Relaxed point defects in CdZn3Te4 (P-43m)

Each is one defect in a periodic cell, named by the atoms that it adds and removes. Nearby atoms may have rearranged, and its site needn't be the most stable one. Unless it was free, the lattice is the bulk crystal's, which may come from another functional.

One Te vacancy (Cd8Te31Zn24), relaxed in r2SCAN+rVV10:
63
Lattice="12.3838 0 0 0 12.3838 0 12.3838 12.3838 12.3838" pbc="T T T"
Cd 6.108 6.108 0.031
Zn 9.406 9.406 0.024
Zn 2.681 2.681 0.11
Cd 0.805 0.805 0.351
Te 11.015 11.015 1.446
Te 4.404 4.404 1.509
Te 10.725 4.621 1.525
Te 7.812 7.812 1.534
Te 4.621 10.725 1.525
Te 7.802 1.601 1.591
Te 1.601 7.802 1.591
Zn 6.148 3.105 3.008
Zn 3.105 6.148 3.008
Zn 12.311 9.33 2.981
Zn 9.33 12.311 2.981
Zn 9.244 6.218 3.065
Zn 6.218 9.244 3.065
Zn 12.038 3.39 3.354
Zn 3.39 12.038 3.354
Te 7.761 4.572 4.534
Te 4.572 7.761 4.534
Te 10.771 7.815 4.532
Te 7.815 10.771 4.532
Te 13.944 10.721 4.598
Te 10.721 13.944 4.598
Te 16.947 13.991 4.567
Te 13.991 16.947 4.567
Cd 6.186 6.186 6.176
Cd 12.377 6.227 6.187
Zn 15.485 9.228 6.195
Zn 9.289 9.289 6.169
Cd 6.227 12.377 6.187
Cd 12.405 12.405 6.22
Zn 15.427 15.427 6.23
Zn 9.228 15.485 6.195
Te 7.797 7.797 7.777
Te 16.978 10.747 7.77
Te 10.775 10.775 7.785
Te 20.189 13.98 7.836
Te 10.747 16.978 7.77
Te 16.952 16.952 7.77
Te 13.98 20.189 7.836
Te 13.977 13.977 7.851
Zn 12.399 9.358 9.34
Zn 15.486 12.303 9.312
Zn 9.358 12.399 9.34
Zn 12.303 15.486 9.312
Zn 18.535 15.466 9.3
Zn 15.466 18.535 9.3
Zn 21.659 18.584 9.289
Zn 18.584 21.659 9.289
Te 20.204 10.774 10.768
Te 16.905 13.988 10.774
Te 13.988 16.905 10.774
Te 20.165 16.959 10.768
Te 10.774 20.204 10.768
Te 16.959 20.165 10.768
Te 13.906 10.905 10.883
Te 10.905 13.906 10.883
Cd 18.584 12.425 12.32
Zn 21.673 15.405 12.298
Cd 12.425 18.584 12.32
Zn 15.405 21.673 12.298
